Relaxed surfaces of La6Ni6P16S (I-43m)

Miller indices refer to the conventional cell with roughly a = 10.2 Å. A slab's termination, or an adsorbate's site, needn't be the most stable one. Unless it was free, the lattice is the bulk crystal's, which may come from another functional.

A (100) slab (18 La, 18 Ni, 48 P and 3 S atoms), relaxed in r2SCAN with the first 29 atoms held:
87
Lattice="10.1785 0 0 0 10.1785 0 0 0 29.5759" pbc="T T F"
P 3.068 0.69 12.909
P 0.69 3.068 12.909
P 9.489 7.111 12.909
P 7.111 9.489 12.909
La 0 0 12.993
P 2.912 2.912 13.065
P 7.267 7.267 13.065
Ni 5.089 0 13.432
Ni 0 5.089 13.432
P 8.001 2.178 13.799
P 2.178 8.001 13.799
La 5.089 5.089 13.872
P 5.779 2.022 13.955
P 8.157 4.399 13.955
P 2.022 5.779 13.955
P 4.399 8.157 13.955
P 3.068 3.068 15.287
P 7.111 7.111 15.287
S 0 0 15.977
La 2.984 0 15.977
La 7.194 0 15.977
Ni 5.089 2.545 15.977
La 0 2.984 15.977
Ni 2.545 5.089 15.977
Ni 7.634 5.089 15.977
La 0 7.194 15.977
Ni 5.089 7.634 15.977
P 7.111 3.068 16.667
P 3.068 7.111 16.667
P 4.374 2.04 7.857
P 2.04 4.374 7.857
La 5.089 5.089 7.872
P 8.139 5.805 7.857
P 5.805 8.139 7.857
P 2.19 2.19 8.026
P 7.988 7.988 8.026
Ni 5.089 0 8.386
Ni 0 5.089 8.386
La 0 0 8.647
P 7.248 2.93 8.566
P 2.93 7.248 8.566
P 7.088 0.749 8.861
P 9.429 3.09 8.861
P 0.749 7.088 8.861
P 3.09 9.429 8.861
P 1.994 1.994 10.232
P 8.184 8.184 10.232
La 5.082 2.117 10.829
La 2.117 5.082 10.829
La 8.062 5.096 10.829
La 5.096 8.062 10.829
Ni 7.676 0.03 10.905
Ni 10.148 2.502 10.905
S 5.089 5.089 10.854
Ni 0.03 7.676 10.905
Ni 2.502 10.148 10.905
P 8.1 2.078 11.578
P 2.078 8.1 11.578
P 4.399 2.026 18.001
P 2.026 4.399 18.001
La 5.089 5.089 18.025
P 8.153 5.78 18.001
P 5.78 8.153 18.001
P 2.209 2.209 18.378
P 7.969 7.969 18.378
Ni 5.089 0 18.539
Ni 0 5.089 18.539
P 7.265 2.914 18.86
P 2.914 7.265 18.86
La 0 0 19.01
P 7.102 0.688 19.078
P 9.491 3.076 19.078
P 0.688 7.102 19.078
P 3.076 9.491 19.078
P 2.002 2.002 20.682
P 8.176 8.176 20.682
La 5.192 2.135 20.843
La 8.043 4.987 20.843
La 2.135 5.192 20.843
La 4.987 8.043 20.843
Ni 7.825 0.168 21.027
Ni 10.01 2.353 21.027
S 5.089 5.089 21.027
Ni 0.168 7.825 21.027
Ni 2.353 10.01 21.027
P 8.023 2.155 21.891
P 2.155 8.023 21.891

A (110) slab (12 La, 12 Ni, 32 P and 2 S atoms), relaxed in r2SCAN with the first 23 atoms held:
58
Lattice="8.8148 0 0 -2.9383 8.3107 0 0 0 28.3531" pbc="T T F"
Ni 4.407 3.117 11.536
Ni 1.469 5.194 11.536
P 6.275 4.272 11.654
P 1.936 7.34 11.654
S 0 0 13.336
P 3.772 0 13.336
P 4.874 1.942 13.336
La 1.723 2.437 13.336
P -1.257 3.556 13.336
P 0.206 5.243 13.336
La 4.154 5.874 13.336
P 6.275 4.272 15.017
P 1.936 7.34 15.017
Ni 4.407 3.117 15.135
Ni 1.469 5.194 15.135
La 7.092 1.218 15.446
La -1.215 7.092 15.446
P 3.144 1.534 15.993
P 0.398 3.476 15.993
P 3.336 4.719 16.195
P 4.619 6.533 16.415
Ni 4.407 0 16.934
Ni -1.469 4.155 16.934
P 3.323 0.105 7.807
P -1.008 3.168 7.807
Ni 7.343 1.171 8.242
Ni -1.344 7.313 8.242
La 4.624 2.866 8.406
La 1.161 5.315 8.406
P 6.094 5.608 8.62
P 3.256 7.615 8.62
P 0.452 0.639 9.001
P 1.715 2.426 9.147
Ni 7.35 4.128 9.747
Ni 1.442 8.305 9.747
P 4.595 6.498 10.058
P 3.334 4.715 10.465
P 3.129 1.566 10.659
P 0.433 3.472 10.659
La 7.09 1.181 11.195
La -1.25 7.078 11.195
P 1.685 2.383 17.427
P 0.41 0.58 17.569
P 6.075 5.688 17.883
P 3.338 7.624 17.883
La 4.714 2.88 18.587
La 1.144 5.405 18.587
Ni 7.385 1.034 18.687
Ni -1.487 7.307 18.687
P 3.363 0.109 18.91
P -1.018 3.207 18.91
La 1.204 1.703 20.249
La 4.516 6.387 20.385
S 2.846 4.025 20.476
P 6.253 0.915 20.582
P 6.787 4.162 20.643
P -1.222 6.201 20.582
P 1.661 7.786 20.643

A (310) slab (24 La, 24 Ni, 64 P and 4 S atoms), relaxed in r2SCAN with the first 52 atoms held:
116
Lattice="10.1785 0 0 -5.0892 16.0936 0 0 0 29.5764" pbc="T T F"
La 5.089 11.931 12.028
P 7.111 3.309 12.1
P -2.022 12.559 12.326
S 0 6.437 12.416
La 2.984 6.437 12.416
La 7.194 6.437 12.416
P 8.157 0.316 12.506
P 7.111 9.566 12.732
La 5.089 0.944 12.803
P 2.022 1.624 12.943
P -2.178 14.716 12.88
P -4.399 14.815 13.078
Ni 0 0.805 13.221
Ni 5.089 8.851 13.221
La 0 9.269 13.36
P 4.399 3.88 13.694
P 2.178 3.683 13.793
P 3.068 9.13 14.04
Ni -2.545 11.266 14.025
Ni 2.545 11.266 14.025
P 3.068 13.401 14.01
P 7.267 2.754 14.257
P -0.69 2.557 14.356
La 0 13.262 14.691
Ni 5.089 5.633 14.83
Ni 5.089 13.68 14.83
P 5.779 7.716 14.973
P 7.111 4.813 15.108
La 0 5.494 15.247
P -2.178 7.815 15.17
P -3.068 12.965 15.319
P 3.068 6.122 15.544
La 2.105 0 15.635
S 5.089 0 15.635
La 8.074 0 15.635
P -2.022 9.972 15.725
P 2.022 3.128 15.95
La 5.089 10.6 16.022
P 2.912 8.279 16.099
P 2.022 11.281 16.161
P 0.69 8.378 16.296
Ni 0 2.414 16.439
Ni 0 10.461 16.439
La 5.089 2.831 16.578
P 4.399 13.536 16.913
P 2.178 13.339 17.012
Ni 2.545 4.828 17.244
Ni 7.634 4.828 17.244
P -2.022 6.964 17.229
P 8.157 2.692 17.259
P -2.912 12.411 17.476
P -0.69 12.213 17.575
P -2.821 15.701 7.726
P -0.675 15.273 7.987
P 0.732 4.623 8.532
Ni 0.056 2.563 8.721
P 1.86 1.451 8.773
La 5.123 2.133 8.77
P 2.911 4.612 8.77
P 8.115 2.942 9.084
P 3.062 6.723 9.346
S 4.97 12.938 9.301
La -2.329 12.977 9.3
P 2.011 16.022 9.36
La 2.101 13.041 9.472
P 7.991 5.105 9.575
La -0.003 7.37 9.59
P 7.159 8.053 9.753
P 5.831 5.207 9.899
Ni 5.097 7.248 10.046
Ni 0.008 15.268 10.096
La 4.989 15.674 10.167
P -0.71 10.409 10.329
P -2.897 10.095 10.566
Ni 2.61 1.577 10.83
Ni 7.573 1.583 10.818
P 3.071 3.722 10.796
P -2.045 15.522 10.821
P 2.146 9.223 10.869
P 4.34 9.003 11.108
La -0.018 3.63 11.42
Ni 5.085 3.98 11.605
Ni -0.011 12.087 11.589
P 2 11.203 11.857
P 0.678 14.168 11.854
P 2.882 14.273 11.989
La 4.996 6.902 17.888
Ni 0.017 7.248 18
Ni 5.118 15.283 18.047
P 0.73 1.299 18.162
P -3.05 14.474 18.341
La 0.026 15.176 18.459
P 2.909 1.421 18.623
P 2.053 6.51 18.693
La 2.032 9.587 18.658
La -2.194 9.653 18.836
P 3.137 15.834 18.787
S 4.987 9.726 18.854
P 3.011 3.617 19.083
P 1.975 12.747 19.246
La 0.017 4.499 19.267
P 6.928 5.038 19.292
P 8.119 1.925 19.37
Ni 5.163 3.894 19.44
P 5.912 1.888 19.595
Ni -0.19 12.311 19.636
La 5.161 12.54 19.579
P -0.635 7.32 20.11
Ni -2.279 14.298 20.318
Ni 2.389 14.612 20.362
P 7.444 6.771 20.458
P 3.218 0.361 20.619
P -2.15 12.151 20.555
La 0.105 0.456 20.79
Ni 5.445 0.387 21.039
P 7.461 0.107 21.75

A (211) slab (18 La, 18 Ni, 48 P and 3 S atoms), relaxed in r2SCAN with the first 33 atoms held:
87
Lattice="8.8148 0 0 0 14.3945 0 0 0 28.2907" pbc="T T F"
P 3.144 4.54 11.975
P 3.144 9.854 11.975
La 1.215 0 12.16
P 4.874 7.197 12.383
P 1.681 3.08 12.819
P 1.681 11.315 12.819
La 1.723 7.197 12.878
La 4.661 2.11 13.378
La 4.661 12.284 13.378
P 7.813 1.681 13.626
Ni 4.407 5.398 13.558
Ni 4.407 8.997 13.558
P 7.813 12.713 13.626
P 0.398 4.54 13.917
P 0.398 9.854 13.917
P 7.558 7.197 13.997
S 2.938 0 14.597
P 6.71 0 14.597
Ni 7.346 3.599 14.597
Ni 7.346 10.796 14.597
P 6.275 5.516 14.713
P 6.275 8.879 14.713
P 3.336 4.338 15.16
P 3.336 10.056 15.16
Ni 1.469 5.398 15.636
Ni 1.469 8.997 15.636
P 0.206 7.197 15.684
La 1.215 2.11 15.815
La 1.215 12.284 15.815
P 6.082 2.657 16.131
P 6.082 11.738 16.131
La 4.154 7.197 16.315
P 7.813 0 16.538
P 0.342 2.58 7.881
P 0.342 11.815 7.881
P 7.606 3.932 8.516
P 7.606 10.462 8.516
P 2.392 0 8.586
La 7.485 0 8.771
La 1.728 4.92 9.322
La 1.728 9.475 9.322
P 4.752 5.475 9.352
P 4.752 8.919 9.352
Ni 1.516 1.681 9.528
Ni 1.516 12.713 9.528
P 4.662 0 9.74
P 6.285 2.689 9.736
P 6.285 11.705 9.736
S 0.111 7.197 10.386
P 3.841 7.197 10.39
Ni 4.409 3.572 10.465
Ni 4.409 10.822 10.465
P 3.427 1.629 10.596
P 3.427 12.765 10.596
P 0.395 2.878 11.017
P 0.395 11.516 11.017
La 7.07 5.148 11.448
La 7.07 9.246 11.448
P 6.106 0 11.542
Ni 7.344 1.799 11.492
Ni 7.344 12.595 11.492
P 4.65 4.125 16.923
P 4.65 10.269 16.923
La 4.67 0 16.951
La 7.558 5.112 17.585
La 7.558 9.282 17.585
Ni 7.346 1.831 17.724
Ni 7.346 12.564 17.724
P 1.909 5.571 17.814
P 1.909 8.823 17.814
P 3.353 2.608 17.975
P 3.353 11.787 17.975
P 1.648 0 18.384
Ni 1.446 3.545 18.399
Ni 1.446 10.85 18.399
S 5.676 7.197 18.861
P 0.387 1.785 18.972
P 0.995 7.197 18.993
P 0.387 12.61 18.972
Ni 4.55 1.741 19.509
P 6.348 2.928 19.475
P 6.348 11.466 19.475
Ni 4.55 12.654 19.509
La 4.066 4.836 19.629
La 4.066 9.558 19.629
P 3.328 0 19.87
La 7.22 0 20.091

A (411) slab (30 La, 30 Ni, 80 P and 5 S atoms), relaxed in r2SCAN with the first 58 atoms held:
145
Lattice="14.3945 0 0 -7.1973 15.2677 0 0 0 28.7293" pbc="T T F"
La -2.11 8.189 11.982
La 2.11 8.189 11.982
Ni 5.398 8.482 12.086
Ni 8.997 8.482 12.086
La 0 2.691 12.271
P 4.54 0.785 12.618
P 9.854 0.785 12.618
S 0 10.178 12.686
P 3.08 2.422 13.032
P 11.315 2.422 13.032
P 7.197 13.104 12.988
La 7.197 2.398 13.1
P -1.681 5.224 13.078
P 1.681 5.224 13.078
P -4.338 9.949 13.336
P 4.338 9.949 13.336
Ni -5.398 11.875 13.285
Ni 5.398 11.875 13.285
P 7.197 5.57 13.366
La -2.11 12.168 13.389
La 2.11 12.168 13.389
P 0 14.499 13.481
P 4.54 3.956 13.739
P 9.854 3.956 13.739
P 0 6.549 13.712
P 5.516 7 13.706
P 8.879 7 13.706
Ni 3.599 5.937 13.885
Ni 10.796 5.937 13.885
La -5.087 14.975 14.381
La 5.087 14.975 14.381
Ni 5.398 0 14.485
Ni 8.997 0 14.485
La 7.197 9.477 14.67
P -2.657 7.571 15.017
P 2.657 7.571 15.017
S 0 1.696 15.085
P 7.197 4.622 15.387
P -4.118 9.208 15.431
P 4.118 9.208 15.431
La 0 9.184 15.499
P -5.516 12.01 15.477
P 5.516 12.01 15.477
P 4.338 1.466 15.735
P 10.056 1.466 15.735
Ni 5.398 3.393 15.684
Ni 8.997 3.393 15.684
La 2.11 3.686 15.788
La 12.284 3.686 15.788
P 0 12.356 15.765
P 0 6.017 15.88
P -2.657 10.741 16.138
P 2.657 10.741 16.138
P 7.197 13.335 16.111
P -1.681 13.785 16.105
P 1.681 13.785 16.105
Ni -3.599 12.723 16.284
Ni 3.599 12.723 16.284
P 3.573 4.196 7.757
P 10.822 4.196 7.757
P 2.533 2.335 7.876
P 11.861 2.335 7.876
La 0 4.249 8.382
P 0 7.294 8.627
P -1.593 8.752 8.922
P 1.593 8.752 8.922
P 2.813 5.677 9.102
P 11.582 5.677 9.102
P 0 0.554 9.18
Ni -3.426 7.681 9.398
Ni 3.426 7.681 9.398
La 4.894 1.386 9.713
La 9.501 1.386 9.713
Ni 1.674 1.699 9.793
Ni 12.721 1.699 9.793
La 0 11.168 9.888
S 7.197 3.301 10.244
P 4.526 9.367 10.189
P 9.869 9.367 10.189
P -1.69 13.765 10.526
P 1.69 13.765 10.526
P 0 6.31 10.625
P -3.029 10.962 10.553
P 3.029 10.962 10.553
La 7.197 10.786 10.658
P 2.876 3.161 10.946
P 11.518 3.161 10.946
Ni -1.776 5.046 10.909
Ni 1.776 5.046 10.909
P 7.197 7.751 10.912
P 7.197 13.954 10.857
La 5.199 5.4 11.069
La 9.196 5.4 11.069
P 1.638 0.131 11.348
P 12.756 0.131 11.348
P -4.454 12.422 11.338
P 4.454 12.422 11.338
P 0 14.977 11.282
Ni -3.604 14.427 11.484
Ni 3.604 14.427 11.484
La 5.078 6.571 16.863
La 9.317 6.571 16.863
Ni -1.805 6.822 16.89
Ni 1.805 6.822 16.89
La 7.197 1.052 17.061
P -4.501 14.309 17.442
P 4.501 14.309 17.442
S 7.197 8.636 17.53
La 0 0.655 17.793
P 4.132 0.697 17.793
P 10.262 0.697 17.793
P 0 11.418 17.788
P 5.522 3.595 17.897
P 8.873 3.595 17.897
Ni -1.791 10.163 18.031
Ni 1.791 10.163 18.031
La -4.941 10.482 18.023
La 4.941 10.482 18.023
P -2.887 8.22 18.305
P 2.887 8.22 18.305
P 0 3.97 18.355
Ni 3.492 4.19 18.401
Ni 10.902 4.19 18.401
P 7.197 12.834 18.401
P 2.579 2.215 18.483
P 11.816 2.215 18.483
P -1.719 5.41 18.629
P 1.719 5.41 18.629
P 7.197 4.726 18.799
La -1.999 13.341 19.196
La 1.999 13.341 19.196
Ni -5.456 13.902 19.299
Ni 5.456 13.902 19.299
La 0 7.943 19.469
S 7.197 0.267 19.898
Ni 1.654 1.244 20.156
Ni 12.74 1.244 20.156
La 4.841 1.995 20.235
La 9.553 1.995 20.235
P 0 2.674 20.181
P -1.745 10.453 20.231
P 1.745 10.453 20.231
P -4.125 14.932 20.664
P 4.125 14.932 20.664
P 0 11.632 20.848

A (110) slab (24 La, 24 Ni, 64 P and 4 S atoms), relaxed in r2SCAN:
116
Lattice="10.1785 0 0 0 14.3945 0 0 0 30.0345" pbc="T T F"
P 2.438 3.262 7.659
P 2.438 11.133 7.659
P 4.493 2.518 7.806
P 4.493 11.877 7.806
La 2.784 0 8.016
S 10.048 0 7.973
La 7.111 0 8.218
P 7.115 2.703 9.429
P 7.115 11.691 9.429
P 1.851 4.253 9.467
P 1.851 10.141 9.467
La 5.13 4.825 9.742
La 5.13 9.569 9.742
Ni 5.097 1.717 9.771
Ni 0.071 5.315 9.834
Ni 0.071 9.079 9.834
Ni 5.097 12.677 9.771
La 10.047 2.024 10.012
La 10.047 12.37 10.012
P 8.114 5.434 10.333
P 8.114 8.96 10.333
P 3.051 1.617 10.533
P 3.051 12.778 10.533
P 0.77 7.197 10.614
P 2.985 7.197 10.712
P 5.773 0 10.915
P 7.96 0 11.042
Ni 2.606 3.576 11.392
Ni 2.606 10.819 11.392
Ni 7.583 3.559 11.452
Ni 7.583 10.835 11.452
P 7.975 7.197 11.741
P 5.783 7.197 12.041
P 2.904 0 12.064
P 0.686 0 12.233
P 3.109 5.555 12.226
P 3.109 8.84 12.226
P 8.148 1.695 12.446
P 8.148 12.7 12.446
La 10.165 5.094 12.792
La 10.165 9.3 12.792
La 5.085 2.103 13.023
La 5.085 12.292 13.023
Ni 5.103 5.39 13.133
Ni 5.103 9.004 13.133
Ni 0 1.792 13.285
P 2.019 2.665 13.327
P 7.136 4.55 13.345
P 7.136 9.845 13.345
P 2.019 11.73 13.327
Ni 0 12.603 13.285
La 2.982 7.197 14.909
La 7.186 7.197 14.912
S 10.169 7.197 14.906
P 7.272 3.074 15.049
P 2.183 4.124 14.986
P 4.399 4.354 14.962
P 4.399 10.041 14.962
P 2.183 10.271 14.986
P 7.272 11.321 15.049
La 2.097 0 15.123
S 5.08 0 15.128
La 8.071 0 15.125
P 9.488 2.843 15.073
P 9.488 11.551 15.073
P 2.047 2.647 16.69
P 7.108 4.532 16.708
Ni 5.089 5.405 16.75
Ni 5.089 8.989 16.75
P 7.108 9.862 16.708
P 2.047 11.747 16.69
Ni 0.014 1.807 16.901
Ni 0.014 12.587 16.901
La 10.175 5.095 17.011
La 10.175 9.3 17.011
La 5.076 2.103 17.242
La 5.076 12.292 17.242
P 3.059 5.502 17.588
P 3.059 8.892 17.588
P 8.198 1.642 17.809
P 5.775 7.197 17.802
P 8.198 12.752 17.809
P 0.694 0 17.994
P 7.993 7.197 17.971
P 2.885 0 18.294
Ni 2.494 3.638 18.582
Ni 7.695 3.622 18.642
Ni 2.494 10.757 18.582
Ni 7.695 10.773 18.642
P 2.871 7.197 18.992
P 0.684 7.197 19.119
P 8.075 0 19.322
P 5.859 0 19.421
P 8.14 5.58 19.502
P 8.14 8.814 19.502
P 3.025 1.763 19.702
P 3.025 12.632 19.702
La 4.958 5.173 20.022
La 4.958 9.221 20.022
Ni 5.16 1.882 20.2
Ni 5.16 12.512 20.2
La 0.041 2.372 20.293
Ni 0.008 5.48 20.263
Ni 0.008 8.915 20.263
La 0.041 12.023 20.293
P 6.94 2.944 20.567
P 2.026 4.494 20.606
P 2.026 9.901 20.606
P 6.94 11.451 20.567
La 2.021 7.197 21.816
La 7.873 7.197 22.018
S 4.959 7.197 22.061
P 9.583 4.68 22.228
P 9.583 9.715 22.228
P 7.527 3.936 22.375
P 7.527 10.459 22.375
